Relaxed structures: amorphous Ta69Zn16Ti15 oxide

A learned potential made each cell by melting and quenching, and DFT then relaxed it at 0 K.

A cell of the glass, with its volume free (O70Ta22Ti5Zn5), relaxed in r2SCAN+rVV10:
102
Lattice="11.145 0 0 0 11.145 0 0 0 11.145" pbc="T T T"
Ti 1.212 6.488 0.172
Ta 9.636 7.832 0.179
Ta 3.599 8.995 0.173
O 9.771 0.4 0.359
Ti 1.181 3.416 0.456
O 8.301 4.601 0.524
O 7.845 9.072 0.457
Ta 7.64 10.927 0.685
O 3.976 1.584 0.813
O 5.036 8.098 0.92
O 0.207 8.087 1.053
Ta 4.576 3.378 1.318
O 0.816 5.18 1.575
Ta 6.814 7.4 1.596
O 2.668 9.77 1.602
O 0.681 1.813 1.656
O 8.763 7.152 1.686
O 6.077 10.95 1.704
O 6.377 3.039 1.777
O 2.585 3.51 1.836
Zn 2.436 0.775 1.86
O 2.416 7.058 1.935
O 9.163 2.528 2.173
Ta 10.265 0.886 2.319
Ta 8.001 3.947 2.303
O 8.491 11.098 2.349
O 0.196 10.365 2.613
O 4.321 4.832 2.719
Ta 2.46 5.298 2.701
Ta 1.233 8.792 2.68
O 6.787 5.834 2.758
O 6.735 8.668 2.88
O 9.46 4.964 3.31
Ti 6.615 10.473 3.451
O 0.128 7.548 3.612
O 2.834 0.667 3.739
O 2.417 8.938 4.134
O 9.977 0.969 4.18
O 7.108 3.723 4.157
O 5.022 10.197 4.187
O 1.463 5.262 4.266
Ta 10.683 5.897 4.315
O 8.381 9.792 4.41
O 7.214 0.82 4.492
Ta 6.497 5.477 4.804
Ta 3.251 10.516 4.934
O 6.745 7.351 5.034
O 9.447 7.007 5.361
Ta 8.839 0.272 5.544
Zn 6.511 2.313 5.452
O 4.807 5.535 5.481
Ti 8.075 8.42 5.594
O 10.758 5.012 6.034
O 1.604 10.674 6.006
O 7.768 5.172 6.24
O 4.958 2.833 6.324
O 6.779 9.782 6.354
O 4.19 0.248 6.474
O 10.299 1.031 6.564
O 1.675 2.366 6.567
O 9.366 9.742 6.589
Zn 4.458 6.901 6.746
O 4.074 8.736 6.664
O 7.848 1.468 6.818
Ta 0.851 0.713 7.23
Ta 9.33 5.892 7.182
Ta 3.563 2.395 7.415
Zn 0.897 4.078 7.377
O 8.056 7.627 7.391
Ta 5.327 9.996 7.422
O 10.581 7.347 7.783
O 2.841 4.171 7.85
Ta 9.784 8.954 8.316
O 0.234 10.2 8.31
O 5.997 0.383 8.405
O 2.57 0.817 8.374
O 10.401 4.624 8.359
O 5.193 6.151 8.445
Ta 7.676 1.127 8.761
O 8.194 5.585 8.833
O 5.937 8.749 8.809
O 0.039 1.485 8.973
Ta 6.779 7.048 9.044
O 8.818 10.834 8.98
O 4.391 2.301 9.133
O 8.367 2.885 9.234
Zn 3.742 4.915 9.401
O 8.647 7.983 9.616
Ta 9.284 4.305 10.01
Ta 11.099 0.036 10.114
Ti 3.331 1.103 10.111
O 10.495 9.274 10.234
O 4.093 10.422 10.226
O 2.112 2.516 10.445
O 1.982 5.113 10.497
O 2.421 7.79 10.504
O 7.124 1.129 10.637
O 10.465 6.234 10.65
O 1.631 0.028 10.842
O 6.725 6.706 10.849
O 10.644 3.408 10.891
O 4.682 4.382 10.988

A cell of the glass, with its volume free (O70Ta22Ti5Zn5), relaxed in r2SCAN+rVV10:
102
Lattice="10.9188 0 0 0 10.9188 0 0 0 10.9188" pbc="T T T"
O 9.45 6.893 0.033
O 0.081 1.608 0.125
Zn 1.628 5.501 0.066
Ti 8.528 4.95 0.223
O 7.149 6.078 0.209
O 5.182 1.143 0.551
O 7.549 3.358 0.672
Ta 7.957 7.998 0.74
O 3.679 9.276 0.824
O 10.898 9.814 0.767
O 4.465 6.431 0.926
O 1.521 7.267 0.877
O 6.141 8.432 0.859
Ta 1.565 2.372 1.03
Ta 1.689 9.057 1.038
O 2.401 0.614 1.074
O 0.547 4.193 1.219
Ta 5.917 2.784 1.311
O 8.977 0.715 1.684
O 9.157 5.094 1.966
O 2.873 2.84 2.444
O 8.48 8.244 2.52
O 5.287 4.07 2.583
O 0.269 2.183 2.653
Ta 4.863 6.096 2.692
O 6.315 1.6 2.828
Ta 10.469 4.112 2.835
O 1.798 9.41 2.916
O 6.733 6.306 2.976
Ti 9.674 1.108 3.258
O 3.383 5.331 3.635
O 9.138 2.913 3.704
O 0.613 5.282 3.793
O 4.514 7.654 3.755
Ta 3.506 3.489 4.091
Ta 7.931 7.286 4.142
O 10.487 10.561 4.121
O 5.881 9.915 4.435
O 8.172 0.492 4.495
Ta 6.185 0.91 4.575
O 4.32 1.682 4.564
O 9.229 6.079 4.587
Ti 1.29 9.76 4.577
O 0.75 7.913 4.937
O 1.875 0.558 4.962
O 1.931 3.333 5.054
O 8.582 8.739 5.259
Ta 0.147 6.261 5.412
O 6.486 7.156 5.414
Ta 4.88 8.559 5.387
O 3.241 9.499 5.457
O 6.848 2.466 5.563
Zn 8.854 2.901 5.582
O 4.742 4.063 5.672
Ta 9.273 10.379 5.881
O 10.52 4.151 6.082
Ta 3.293 0.629 6.207
O 9.96 1.356 6.258
O 1.689 5.577 6.425
O 5.227 0.418 6.486
O 7.386 5.203 6.611
O 0.067 9.842 6.572
O 4.204 7.058 6.765
Ta 1.394 3.631 6.931
Ta 6.093 3.733 6.908
O 6.016 8.786 7.045
O 2.698 2.212 7.104
O 10.197 6.511 7.121
O 8.193 10.854 7.406
Zn 9.111 4.742 7.462
Ta 6.552 6.895 7.515
O 8.175 2.956 7.641
O 1.805 8.051 7.655
O 2.551 10.644 7.663
Ta 2.811 6.517 7.938
Zn 6.248 10.443 7.999
Ta 9.519 1.657 8.158
O 5.239 2.693 8.223
O 0.158 2.828 8.21
O 2.812 4.43 8.202
O 5.624 5.252 8.252
O 8.182 7.186 8.312
Ta 1.047 9.696 8.358
O 10.629 0.157 8.946
Ta 10.106 6.776 9.079
O 0.919 6.004 9.184
O 10.617 8.542 9.176
Ti 3.747 3.124 9.299
O 5.886 7.479 9.299
O 9.267 4.869 9.448
O 3.205 1.436 9.548
O 3.469 6.945 9.62
O 4.983 9.941 9.574
O 8.545 1.304 9.781
O 2.034 9.787 10.028
Zn 5.447 5.521 10.229
Ti 4.804 8.187 10.526
Ta 3.822 0.095 10.729
O 2.376 3.605 10.683
O 4.96 3.673 10.708
O 8.418 9.541 10.735
Ta 9.679 0.182 10.887

A cell of the glass, with its volume free (O68Ta22Ti4Zn5), relaxed in r2SCAN+rVV10:
99
Lattice="10.9046 0 0 0 10.9046 0 0 0 10.9046" pbc="T T T"
Ta 3.994 2.988 0.107
O 5.441 7.109 0.095
O 3.221 9.203 0.13
O 9.394 6.838 0.568
O 7.072 5.373 0.743
Zn 7.808 3.622 0.93
O 2.833 6.148 0.943
O 2.476 3.314 1.053
Ta 1.279 9.132 1.072
Zn 5.09 5.585 1.244
O 7.516 8.397 1.251
Ta 4.318 10.496 1.276
O 5.176 3.559 1.46
Ta 0.658 3.146 1.832
O 9.586 3.403 1.802
O 2.521 10.291 2.1
O 10.8 9.769 2.303
O 1.232 1.483 2.444
O 5.174 9.314 2.391
O 4.252 1.254 2.515
O 1.404 7.761 2.451
O 1.246 4.83 2.645
O 7.239 2.882 2.782
Ti 2.348 6.256 2.797
O 4.314 6.188 2.854
Ti 6.936 8.7 2.932
Ta 5.443 2.662 3.353
Ta 9.035 3.386 3.731
O 6.507 7.032 3.717
O 7.142 10.365 3.663
Ta 2.383 0.675 3.818
O 8.8 8.317 3.793
O 10.861 3.019 3.963
O 8.883 5.111 4.11
Ta 10.335 9.414 4.081
O 4.984 4.186 4.273
O 3.769 10.43 4.638
Ta 4.975 6.163 4.687
O 2.954 6.624 4.665
O 5.916 1.595 4.784
O 2.529 2.195 4.805
Zn 8.199 6.705 4.802
O 1.114 10.553 4.797
O 9.358 10.802 4.756
O 8.338 2.299 5.114
Ta 7.528 0.544 5.212
O 10.898 8.098 5.417
Zn 1.084 3.339 5.555
O 5.051 7.914 5.554
O 1.119 5.263 5.784
O 6.689 5.571 5.943
Ta 4.282 9.481 6.152
O 6.151 10.276 6.202
O 4.106 5.611 6.515
Ta 2.214 6.434 6.563
O 2.615 8.556 6.581
O 9.103 6.269 6.702
Zn 1.516 10.32 6.845
O 8.161 8.627 6.957
O 8.065 0.491 7.078
O 4.37 2.873 7.122
Ta 10.088 7.933 7.141
O 3.466 0.189 7.314
O 10.585 9.846 7.338
O 0.579 3.015 7.399
Ta 7.639 5.266 7.561
O 0.715 7.027 7.847
O 7.903 3.412 7.851
Ta 7.061 9.735 7.963
O 5.081 9.188 8.078
Ta 4.35 4.497 8.179
O 2.501 5.208 8.187
Ta 4.292 1.465 8.423
O 6.089 0.777 8.537
O 5.959 5.499 8.459
O 1.142 0.391 8.662
Ta 7.909 1.7 8.849
O 9.811 1.433 8.995
Ta 0.784 2.209 9.015
O 3.352 7.41 9.142
O 9.82 8.366 9.122
Ti 10.243 10.351 9.146
O 2.746 2.554 9.185
O 8.492 6.053 9.243
O 8.253 10.524 9.334
O 5.239 3.065 9.383
O 6.846 8.211 9.351
Ta 4.785 8.474 9.883
O 0.541 5.262 10.013
Ti 10.308 6.719 9.996
O 3.838 4.808 10.126
Ta 2.25 6.129 10.075
O 7.639 2.299 10.521
O 4.087 1.092 10.645
O 1.048 7.645 10.651
O 0.214 10.12 10.723
O 0.367 2.716 10.833
Ta 7.518 7.016 10.834
O 5.536 9.997 10.781

A cell of the glass, with its volume free (O70Ta22Ti5Zn5), relaxed in r2SCAN+rVV10:
102
Lattice="11.0073 0 0 0 11.0073 0 0 0 11.0073" pbc="T T T"
O 4.541 2.904 0.094
Ta 10.687 2.813 0.286
O 9.698 4.421 0.309
Ta 6.461 2.757 0.381
O 8.514 2.255 0.582
O 4.972 9.508 0.558
O 1.625 2.537 0.877
O 2.958 4.654 0.995
O 0.879 6.334 0.999
Ti 3.233 9.939 1.111
O 1.63 10.905 1.137
O 6.439 4.514 1.241
O 10.438 1.236 1.546
O 6.922 7.542 1.518
Ta 6.599 9.427 1.494
Ta 2.766 6.616 1.573
O 2.709 8.499 2.033
O 7.967 10.694 2.058
O 6.671 2.066 2.244
O 4.572 6.379 2.224
O 3.949 0.142 2.399
Ta 8.563 1.407 2.379
Ti 1.9 3.848 2.375
O 0.033 3.792 2.455
Ta 6.428 5.936 2.456
O 10.757 9.219 2.63
Ta 0.471 10.849 2.616
O 8.33 5.691 2.929
O 2.199 5.505 3.179
O 6.054 9.389 3.34
O 2.515 2.613 3.547
O 8.581 3.065 3.505
Ta 9.782 4.757 3.596
O 10.048 0.642 3.78
Ta 3.58 1.118 3.932
O 10.771 6.278 3.98
O 1.764 10.923 4.076
O 6.1 4.543 4.174
O 6.335 6.949 4.228
O 5.135 2.001 4.334
Zn 10.558 8.187 4.293
Ti 6.826 2.708 4.394
O 7.659 0.905 4.482
O 8.582 9.15 4.714
O 1.533 8.29 4.839
Ti 6.793 8.717 4.845
Zn 1.858 6.41 4.902
Ta 9.089 0.014 5.343
O 9.786 4.314 5.444
O 3.731 5.842 5.622
O 3.594 0.338 5.691
Ta 5.541 5.744 5.663
O 10.895 9.934 5.848
Ta 2.043 9.822 5.88
O 6.182 9.903 6.077
O 7.105 2.925 6.161
O 3.655 8.91 6.16
O 10.196 7.403 6.363
O 9.853 1.381 6.456
O 1.147 5.408 6.504
O 6.138 7.408 6.529
O 3.251 2.867 6.679
Ta 10.266 5.587 6.824
Zn 2.774 4.634 7.124
O 8.858 10.276 7.185
O 5.641 4.841 7.346
O 8.242 5.353 7.277
O 1.916 0.188 7.415
Ta 5.169 8.899 7.398
Ta 3.591 1.293 7.526
O 1.396 8.733 7.58
Ta 10.361 9.024 7.567
Ta 7.398 3.809 7.841
O 5.416 1.62 8.147
Ta 9.507 1.026 8.317
O 8.998 2.909 8.265
O 3.985 7.509 8.317
O 4.39 10.448 8.307
O 8.997 8.067 8.474
O 10.417 5.406 8.653
O 6.48 9.223 8.816
O 10.691 10.432 8.879
O 7.843 0.674 8.992
O 3.345 4.643 9.051
Zn 4.894 5.813 9.083
Ti 6.079 0.186 9.201
O 2.707 1.803 9.286
Ta 2.396 8.099 9.281
Zn 1.401 0.25 9.446
O 0.705 7.404 9.609
O 10.758 1.714 9.748
O 6.813 3.591 9.681
O 6.447 6.591 9.733
Ta 7.781 7.841 9.887
O 2.526 9.732 10.178
O 0.916 4.145 10.278
Ta 2.848 3.411 10.429
Ta 10.746 5.883 10.536
O 3.151 7.057 10.731
O 6.051 0.85 10.85
O 9.183 6.919 10.815
O 7.779 9.379 10.969

A cell of the glass, with its volume free (O70Ta22Ti5Zn5), relaxed in r2SCAN+rVV10:
102
Lattice="11.1134 0 0 0 11.1134 0 0 0 11.1134" pbc="T T T"
Ta 4.247 1.374 0.292
O 8.119 6.618 0.377
O 2.722 11.025 0.428
O 5.326 10.984 0.376
O 2.41 2.262 0.542
Ta 0.973 0.842 0.565
O 4.183 8.654 0.596
O 8.091 2.513 0.711
O 10.669 7.589 0.735
O 9.771 4.696 0.892
Ti 5.04 4.872 0.939
O 7.564 9.671 0.946
Ta 2.418 9.111 0.982
Ta 8.157 0.405 1.05
O 10.067 0.552 1.131
O 5.058 2.968 1.315
O 0.66 10.084 1.377
Ta 5.776 9.354 1.467
O 1.367 4.573 1.641
O 6.789 4.85 1.757
O 6.083 7.53 1.826
O 1.776 7.483 1.94
Ti 8.649 3.76 1.955
O 3.987 5.661 2.244
O 6.821 0.908 2.294
O 4.096 1.071 2.432
O 0.917 1.298 2.468
Ta 7.557 6.566 2.533
Ti 10.822 7.721 2.639
O 2.951 9.817 2.738
Ta 2.235 5.836 2.838
O 9.025 7.746 2.762
Ta 10.702 10.903 3.033
O 9.865 2.971 3.139
Zn 0.714 3.129 3.072
O 8.848 10.765 3.113
Ta 5.605 2.303 3.212
O 5.61 9.836 3.272
O 8.688 5.167 3.373
O 7.368 3.013 3.633
O 0.26 6.252 3.629
O 0.052 9.163 3.664
Ta 3.852 10.924 3.956
O 4.684 3.56 4.136
O 1.908 4.315 4.096
Zn 7.166 10.863 4.169
O 6.809 6.854 4.262
O 5.415 0.92 4.592
O 10.926 0.519 4.748
O 2.521 6.782 4.697
Ta 8.808 3.706 4.834
O 2.532 0.812 4.882
O 3.657 9.394 5.225
Zn 3.695 4.475 5.371
O 10.573 4.22 5.466
Ta 0.774 5.576 5.51
O 8.718 2.112 5.845
O 7.766 4.908 5.864
O 4.726 6.055 5.895
Ti 1.101 0.679 6.04
O 7.603 10.712 6.042
Ta 3.632 7.767 6.069
Ta 6.635 6.462 6.151
O 10.975 6.79 6.457
O 2.216 4.962 6.633
O 5.464 8.197 6.666
O 7.903 7.879 6.752
O 1.027 2.224 6.997
Ta 8.563 0.762 7.219
O 4.313 2.543 7.162
O 1.887 10.662 7.227
O 10.483 0.501 7.392
Zn 2.628 3.314 7.518
Zn 9.643 7.542 7.561
O 2.54 8.073 7.554
Ta 6.827 9.285 7.788
O 5.45 10.653 7.948
O 6.491 5.842 7.977
O 7.072 1.766 8.056
O 10.87 8.814 8.306
Ta 5.114 1.381 8.356
O 8.31 10.272 8.36
Ta 1.408 9.384 8.559
Ta 0.119 1.802 8.783
O 9.405 2.287 8.799
O 1.589 3.169 9.088
O 9.125 6.539 9.166
O 6.715 8.168 9.276
O 3.653 1.106 9.522
O 0.753 0.177 9.665
Ta 7.113 6.222 9.725
Ti 7.675 2.497 9.905
O 7.644 4.322 9.874
O 5.703 2.237 10.074
O 0.55 5.436 10.232
O 7.88 0.636 10.347
O 1.885 8.77 10.272
O 5.535 5.961 10.707
O 0.113 2.398 10.782
Ta 1.679 4.008 10.854
O 3.425 4.541 10.866
Ta 9.995 6.205 10.862

A cell of the glass, with its volume free (O70Ta22Ti5Zn5), relaxed in r2SCAN+rVV10:
102
Lattice="10.9292 0 0 0 10.9292 0 0 0 10.9292" pbc="T T T"
O 4.268 1.437 0.029
O 6.402 7.607 0.014
O 2.568 8.9 0.081
Ta 3.222 10.668 0.241
O 1.529 0.55 0.527
O 7.061 1.779 0.611
Ta 5.779 5.905 0.603
O 10.778 8.692 0.552
O 9.778 6.32 0.669
Ta 10.819 10.579 0.651
O 9.108 3.647 0.807
Ta 5.394 2.66 1.044
O 4.633 4.325 1.038
O 4.017 6.953 1.108
O 1.666 3.93 1.2
O 7.106 10.087 1.23
O 9.526 0.787 1.397
Ta 8.494 2.355 1.868
O 3.674 10.568 2.035
Ta 9.723 6.699 2.515
O 8.517 8.218 2.507
O 4.638 1.954 2.583
O 6.891 3.306 2.595
O 5.923 5.869 2.633
O 5.589 8.439 2.655
O 0.399 10.327 2.738
O 0.312 5.552 2.824
Ta 1.724 4.345 3.067
Ta 4.296 7.213 3.077
O 3.075 5.55 3.247
Ta 7.242 9.474 3.209
O 8.511 5.526 3.255
O 9.638 2.552 3.421
O 2.763 8.289 3.446
O 8.267 0.039 3.621
Zn 10.079 0.529 3.748
O 10.834 7.851 3.705
Ta 4.15 0.531 3.755
Ta 1.176 9.156 3.999
O 5.645 10.479 3.972
O 2.621 2.904 4.076
Ta 6.877 4.699 4.062
O 2.435 10.836 4.528
O 5.194 4.218 4.846
O 0.402 4.16 4.915
O 7.31 8.528 4.915
O 7.951 3.46 5.027
O 4.86 7.163 4.958
O 0.196 1.426 5.171
O 4.604 1.542 5.315
Ta 9.735 2.943 5.427
O 7.334 5.853 5.641
Ta 3.768 3.21 5.658
O 0.496 9.622 5.727
O 2.608 4.751 5.984
O 1.76 7.095 6.229
Ta 1.478 0.538 6.336
Zn 3.593 6.418 6.289
Ta 6.404 7.587 6.251
O 10.117 6.665 6.409
Ta 0.747 5.387 6.487
O 9.056 1.716 6.694
Zn 10.028 8.531 6.754
O 2.575 1.973 6.87
O 9.881 4.284 6.866
O 2.786 10.022 6.984
Ti 8.576 5.759 7.235
O 5.572 9.071 7.158
O 8.976 9.983 7.235
O 5.236 6.184 7.317
O 4.511 3.52 7.541
O 7.794 7.41 7.54
O 0.275 0.597 7.737
Zn 1.781 8.384 7.674
O 5.168 0.815 8.087
Ta 9.28 0.528 8.218
O 7.356 4.614 8.213
O 1.201 5.06 8.236
Ta 4.3 10.037 8.173
Ti 5.528 4.779 8.502
O 0.137 8.197 8.606
O 3.448 8.146 8.711
Ti 3.938 2.07 8.957
O 9.386 5.875 9.077
O 2.992 0.317 9.218
O 8.552 2.427 9.192
O 7.548 10.839 9.296
Zn 6.759 1.661 9.395
O 2.61 3.162 9.574
O 5.464 3.074 9.727
O 10.657 3.712 9.922
Ti 8.774 4.1 9.859
O 4.63 5.825 9.86
O 8.556 8.519 9.946
O 10.179 10.901 9.891
Ta 10.065 7.501 10.049
O 5.009 9.826 10.086
Ta 1.376 4.383 10.209
O 1.62 6.325 10.438
Ti 3.175 7.29 10.364
Ta 6.904 9.414 10.502
O 7.139 4.865 10.806
